Relaxed structures: Fm-3m KF(100) on Immm CsS(010)

10 cells of KF(100) on 3 of CsS(010), with [001] along [10-1]; the film is strained by +1.1% and −2.8% in the plane and +0.6% along its normal. The learned potential PET-MAD placed the film on the substrate, for up to three pairs of terminations. DFT then relaxed up to 6 Å on each side of the interface, with the rest of the substrate held and the rest of the film rigid, and the same atoms of each slab alone.

The interface (30 Cs, 70 F, 70 K and 30 S atoms), relaxed in r2SCAN+rVV10:
200
Lattice="5.1318 8.8855 0 -10.2635 8.8855 0 0 0 50.4" pbc="T T F"
S -2.558 4.446 7.671
S -7.69 13.331 7.671
S -2.558 13.331 7.671
Cs 0.009 2.439 8.6
Cs -5.124 6.444 8.607
Cs 0.008 6.444 8.607
Cs -5.122 11.324 8.6
Cs 0.009 11.324 8.6
Cs -5.124 15.329 8.607
S -2.561 4.436 9.791
S -7.692 13.322 9.791
S -2.561 13.321 9.791
S -5.131 8.881 11.182
S 0.001 8.881 11.182
S -5.131 17.767 11.182
Cs -7.692 6.81 12.294
Cs -2.56 6.81 12.294
Cs 2.572 6.81 12.294
Cs -7.696 10.961 12.29
Cs -2.564 10.961 12.29
Cs 2.568 10.961 12.29
S 0 0 13.299
S -5.132 8.885 13.299
S 0 8.886 13.299
S -2.566 4.443 14.859
S 2.566 4.443 14.859
S -2.566 13.328 14.859
Cs 0 2.35 15.912
Cs -5.132 6.535 15.912
Cs 0 6.535 15.912
Cs -5.132 11.236 15.912
Cs 0 11.236 15.912
Cs -5.132 15.421 15.912
S -2.566 4.443 16.965
S 2.566 4.443 16.965
S -2.566 13.328 16.965
S 0 0 18.525
S -5.132 8.885 18.525
S 0 8.886 18.525
Cs -2.583 6.816 19.519
Cs -2.586 10.949 19.547
Cs 2.581 10.953 19.515
Cs -7.699 6.772 19.558
Cs 2.585 6.819 19.551
Cs -7.697 10.998 19.559
S -10.24 8.902 20.645
S -5.157 8.866 20.645
S 0 8.889 20.628
S -2.584 4.436 21.971
S 2.55 4.478 22.065
S -2.574 13.29 22.051
Cs -0.113 6.525 23.117
Cs 0.096 11.236 23.143
Cs -5.431 11.216 23.321
Cs -4.873 15.409 23.326
Cs 0.078 2.438 23.385
Cs -5.239 6.415 23.392
S -2.563 4.436 24.072
S 2.609 4.856 24.146
S -2.654 12.883 24.123
F 0.214 1.296 26.399
F -5.439 7.477 26.42
K -2.157 2.676 26.745
F -1.792 8.345 26.743
K -7.746 8.83 26.73
F 1.688 9.312 26.724
F -6.364 10.956 26.655
K -5.182 13.277 26.704
F -3.998 15.594 26.66
K 1.556 3.53 26.808
K -3.071 6.091 26.759
K 3.973 7.98 26.794
K -4.076 9.675 26.806
K -1.651 14.13 26.812
F -4.486 3.951 26.943
K 0.526 7 26.85
K -0.632 10.649 26.853
F -0.746 4.808 26.959
F 2.819 5.749 27.036
F -2.923 11.908 27.023
F -7.746 8.828 29.344
K 0.209 1.292 29.395
F -2.083 2.591 29.414
F 1.523 3.458 29.444
F -3.148 6.173 29.42
K -5.44 7.476 29.397
F 4.058 7.984 29.413
K -1.832 8.365 29.431
K 1.733 9.285 29.425
F -4.157 9.671 29.418
K -6.428 11.05 29.393
F -5.18 13.27 29.43
F -1.62 14.193 29.446
K -3.934 15.492 29.393
K -4.419 3.94 29.483
K -0.81 4.824 29.489
K 2.786 5.717 29.526
F 0.468 7.061 29.458
F -0.568 10.591 29.458
K -2.885 11.938 29.521
F 0.208 1.273 32.092
K -2.102 2.606 32.092
K 1.491 3.494 32.092
F -4.411 3.939 32.092
F -0.819 4.827 32.092
F 2.774 5.716 32.092
K -3.128 6.16 32.092
K 0.464 7.049 32.092
F -5.437 7.493 32.092
K 4.056 7.937 32.092
F -1.845 8.381 32.092
K -7.747 8.826 32.092
F 1.747 9.27 32.092
K -4.154 9.714 32.092
K -0.562 10.603 32.092
F -6.464 11.047 32.092
F -2.871 11.936 32.092
K -5.181 13.268 32.092
K -1.588 14.157 32.092
F -3.898 15.49 32.092
K 0.208 1.273 34.746
F -2.102 2.606 34.746
F 1.491 3.494 34.746
K -4.411 3.939 34.746
K -0.819 4.827 34.746
K 2.774 5.716 34.746
F -3.128 6.16 34.746
F 0.464 7.049 34.746
K -5.437 7.493 34.746
F 4.056 7.937 34.746
K -1.845 8.381 34.746
F -7.747 8.826 34.746
K 1.747 9.27 34.746
F -4.154 9.714 34.746
F -0.562 10.603 34.746
K -6.464 11.047 34.746
K -2.871 11.936 34.746
F -5.181 13.268 34.746
F -1.588 14.157 34.746
K -3.898 15.49 34.746
F 0.208 1.273 37.399
K -2.102 2.606 37.399
K 1.491 3.494 37.399
F -4.411 3.939 37.399
F -0.819 4.827 37.399
F 2.774 5.716 37.399
K -3.128 6.16 37.399
K 0.464 7.049 37.399
F -5.437 7.493 37.399
K 4.056 7.937 37.399
F -1.845 8.381 37.399
K -7.747 8.826 37.399
F 1.747 9.27 37.399
K -4.154 9.714 37.399
K -0.562 10.603 37.399
F -6.464 11.047 37.399
F -2.871 11.936 37.399
K -5.181 13.268 37.399
K -1.588 14.157 37.399
F -3.898 15.49 37.399
K 0.217 1.28 40.054
F -2.099 2.614 40.065
F 1.493 3.503 40.065
K -4.402 3.946 40.054
K -0.81 4.834 40.054
K 2.783 5.723 40.054
F -3.125 6.168 40.065
F 0.467 7.057 40.065
K -5.428 7.5 40.054
F 4.059 7.945 40.065
K -1.836 8.388 40.054
F -7.744 8.834 40.065
K 1.756 9.277 40.054
F -4.152 9.722 40.065
F -0.559 10.611 40.065
K -6.455 11.054 40.054
K -2.862 11.943 40.054
F -5.178 13.277 40.065
F -1.586 14.165 40.065
K -3.889 15.497 40.054
F 0.207 1.273 42.689
K -2.102 2.606 42.711
K 1.491 3.494 42.711
F -4.411 3.939 42.689
F -0.819 4.827 42.689
F 2.773 5.716 42.689
K -3.128 6.16 42.711
K 0.464 7.049 42.711
F -5.438 7.493 42.689
K 4.057 7.937 42.711
F -1.845 8.381 42.689
K -7.746 8.826 42.711
F 1.747 9.27 42.689
K -4.154 9.714 42.711
K -0.562 10.603 42.711
F -6.464 11.047 42.689
F -2.872 11.936 42.689
K -5.181 13.268 42.711
K -1.588 14.157 42.711
F -3.898 15.49 42.689

The strained slab of Fm-3m KF(100) alone (70 F and 70 K atoms), relaxed in r2SCAN+rVV10:
140
Lattice="5.1318 8.8855 0 -10.2635 8.8855 0 0 0 30.24" pbc="T T F"
K -5.187 13.259 7.148
F 0.206 1.274 7.18
K -2.101 2.603 7.155
K 1.494 3.491 7.158
F -4.411 3.934 7.178
F -0.816 4.825 7.176
F 2.783 5.711 7.18
K -3.127 6.155 7.155
K 0.466 7.044 7.156
F -5.439 7.484 7.177
K 4.058 7.939 7.156
F -1.847 8.376 7.177
K -7.747 8.819 7.156
F 1.746 9.266 7.175
K -4.154 9.708 7.157
K -0.563 10.597 7.154
F -6.466 11.038 7.178
F -2.874 11.929 7.175
K -1.59 14.152 7.157
F -3.903 15.483 7.177
K 0.212 1.269 9.82
F -2.102 2.602 9.807
F 1.49 3.491 9.811
K -4.41 3.933 9.82
K -0.819 4.822 9.82
K 2.777 5.71 9.822
F -3.128 6.155 9.809
F 0.465 7.045 9.807
K -5.436 7.486 9.821
F 4.056 7.935 9.809
K -1.843 8.376 9.819
F -7.747 8.82 9.809
K 1.75 9.265 9.819
F -4.154 9.709 9.811
F -0.564 10.598 9.807
K -6.463 11.041 9.819
K -2.871 11.929 9.819
F -5.183 13.262 9.809
F -1.591 14.153 9.809
K -3.899 15.482 9.819
F 0.211 1.266 12.472
K -2.098 2.599 12.472
K 1.494 3.487 12.472
F -4.407 3.931 12.472
F -0.815 4.82 12.472
F 2.777 5.708 12.472
K -3.124 6.153 12.472
K 0.468 7.041 12.472
F -5.433 7.486 12.472
K 4.06 7.93 12.472
F -1.841 8.374 12.472
K -7.743 8.818 12.472
F 1.751 9.263 12.472
K -4.151 9.707 12.472
K -0.558 10.596 12.472
F -6.46 11.04 12.472
F -2.868 11.928 12.472
K -5.177 13.261 12.472
K -1.585 14.15 12.472
F -3.894 15.483 12.472
K 0.211 1.266 15.126
F -2.098 2.599 15.126
F 1.494 3.487 15.126
K -4.407 3.931 15.126
K -0.815 4.82 15.126
K 2.777 5.708 15.126
F -3.124 6.153 15.126
F 0.468 7.041 15.126
K -5.433 7.486 15.126
F 4.06 7.93 15.126
K -1.841 8.374 15.126
F -7.743 8.818 15.126
K 1.751 9.263 15.126
F -4.151 9.707 15.126
F -0.558 10.596 15.126
K -6.46 11.04 15.126
K -2.868 11.928 15.126
F -5.177 13.261 15.126
F -1.585 14.15 15.126
K -3.894 15.483 15.126
F 0.211 1.266 17.78
K -2.098 2.599 17.78
K 1.494 3.487 17.78
F -4.407 3.931 17.78
F -0.815 4.82 17.78
F 2.777 5.708 17.78
K -3.124 6.153 17.78
K 0.468 7.041 17.78
F -5.433 7.486 17.78
K 4.06 7.93 17.78
F -1.841 8.374 17.78
K -7.743 8.818 17.78
F 1.751 9.263 17.78
K -4.151 9.707 17.78
K -0.558 10.596 17.78
F -6.46 11.04 17.78
F -2.868 11.928 17.78
K -5.177 13.261 17.78
K -1.585 14.15 17.78
F -3.894 15.483 17.78
K 0.22 1.273 20.435
F -2.095 2.607 20.446
F 1.497 3.495 20.446
K -4.398 3.938 20.435
K -0.806 4.827 20.435
K 2.786 5.716 20.435
F -3.121 6.161 20.446
F 0.471 7.05 20.446
K -5.424 7.493 20.435
F 4.063 7.938 20.446
K -1.832 8.381 20.435
F -7.74 8.827 20.446
K 1.76 9.27 20.435
F -4.148 9.715 20.446
F -0.556 10.604 20.446
K -6.451 11.047 20.435
K -2.859 11.935 20.435
F -5.174 13.269 20.446
F -1.582 14.158 20.446
K -3.885 15.49 20.435
F 0.211 1.266 23.07
K -2.098 2.599 23.092
K 1.495 3.487 23.092
F -4.407 3.931 23.07
F -0.815 4.82 23.07
F 2.777 5.708 23.07
K -3.124 6.153 23.092
K 0.468 7.041 23.092
F -5.434 7.486 23.07
K 4.06 7.93 23.092
F -1.842 8.374 23.07
K -7.743 8.818 23.092
F 1.751 9.263 23.07
K -4.15 9.707 23.092
K -0.558 10.596 23.092
F -6.46 11.04 23.07
F -2.868 11.928 23.07
K -5.177 13.261 23.092
K -1.585 14.15 23.092
F -3.894 15.483 23.07
